Relaxed crystal structures

Th4AlSn (I422), relaxed in r2SCAN:
{"group": "I422", "cell": {"a": 7.712, "c": 6.035}, "sites": [["Th", "8j", 0.1563, 0.6563, 0.25], ["Al", "2a", 0, 0, 0], ["Sn", "2b", 0, 0, 0.5]]}

ThBeAl (P-6m2), relaxed in r2SCAN:
{"group": "P-6m2", "cell": {"a": 4.151, "c": 4.221}, "sites": [["Th", "1a", 0, 0, 0], ["Al", "1d", "1/3", "2/3", 0.5], ["Be", "1f", "2/3", "1/3", 0.5]]}

Th2BeAl2Si (Imm2), relaxed in r2SCAN:
{"group": "Imm2", "cell": {"a": 4.358, "b": 4.036, "c": 14.469}, "sites": [["Th", "2a", 0, 0, 0.002], ["Th", "2b", 0, 0.5, 0.2377], ["Al", "2a", 0, 0, 0.4177], ["Be", "2a", 0, 0, 0.5813], ["Si", "2b", 0, 0.5, 0.6559], ["Al", "2b", 0, 0.5, 0.8272]]}

Th2BeAlSi2 (Imm2), relaxed in r2SCAN:
{"group": "Imm2", "cell": {"a": 4.253, "b": 4.073, "c": 14.1}, "sites": [["Th", "2a", 0, 0, 0], ["Th", "2b", 0, 0.5, 0.2429], ["Si", "2a", 0, 0, 0.4199], ["Be", "2a", 0, 0, 0.5804], ["Si", "2b", 0, 0.5, 0.6565], ["Al", "2b", 0, 0.5, 0.8307]]}

Th2Be2AlSi (Imm2), relaxed in r2SCAN:
{"group": "Imm2", "cell": {"a": 4.289, "b": 3.937, "c": 14.252}, "sites": [["Th", "2a", 0, 0, 0.002], ["Th", "2b", 0, 0.5, 0.2392], ["Al", "2a", 0, 0, 0.4121], ["Be", "2a", 0, 0, 0.5815], ["Si", "2b", 0, 0.5, 0.6636], ["Be", "2b", 0, 0.5, 0.8258]]}

Th2Be2AlSi (P-6m2), relaxed in r2SCAN:
{"group": "P-6m2", "cell": {"a": 4.025, "c": 8.572}, "sites": [["Th", "2g", 0, 0, 0.2473], ["Be", "1c", "1/3", "2/3", 0], ["Si", "1e", "2/3", "1/3", 0], ["Al", "1d", "1/3", "2/3", 0.5], ["Be", "1f", "2/3", "1/3", 0.5]]}

Th2BeAl2Ge (Imm2), relaxed in r2SCAN:
{"group": "Imm2", "cell": {"a": 4.368, "b": 4.064, "c": 14.535}, "sites": [["Th", "2a", 0, 0, 0.002], ["Th", "2b", 0, 0.5, 0.2414], ["Al", "2a", 0, 0, 0.4193], ["Be", "2a", 0, 0, 0.5815], ["Ge", "2b", 0, 0.5, 0.6578], ["Al", "2b", 0, 0.5, 0.8302]]}

LiTh2AlSi2 (Imm2), relaxed in r2SCAN:
{"group": "Imm2", "cell": {"a": 4.16, "b": 4.256, "c": 14.598}, "sites": [["Th", "2a", 0, 0, 0.002], ["Th", "2b", 0, 0.5, 0.2527], ["Si", "2a", 0, 0, 0.423], ["Li", "2a", 0, 0, 0.5881], ["Si", "2b", 0, 0.5, 0.6682], ["Al", "2b", 0, 0.5, 0.835]]}

LiTh2AlSi2 (P-6m2), relaxed in r2SCAN:
{"group": "P-6m2", "cell": {"a": 4.244, "c": 8.239}, "sites": [["Th", "2g", 0, 0, 0.2476], ["Li", "1c", "1/3", "2/3", 0], ["Si", "1e", "2/3", "1/3", 0], ["Si", "1d", "1/3", "2/3", 0.5], ["Al", "1f", "2/3", "1/3", 0.5]]}

Th2BeAlSi2 (P-6m2), relaxed in r2SCAN:
{"group": "P-6m2", "cell": {"a": 4.09, "c": 8.488}, "sites": [["Th", "2g", 0, 0, 0.2452], ["Be", "1c", "1/3", "2/3", 0], ["Si", "1e", "2/3", "1/3", 0], ["Si", "1d", "1/3", "2/3", 0.5], ["Al", "1f", "2/3", "1/3", 0.5]]}
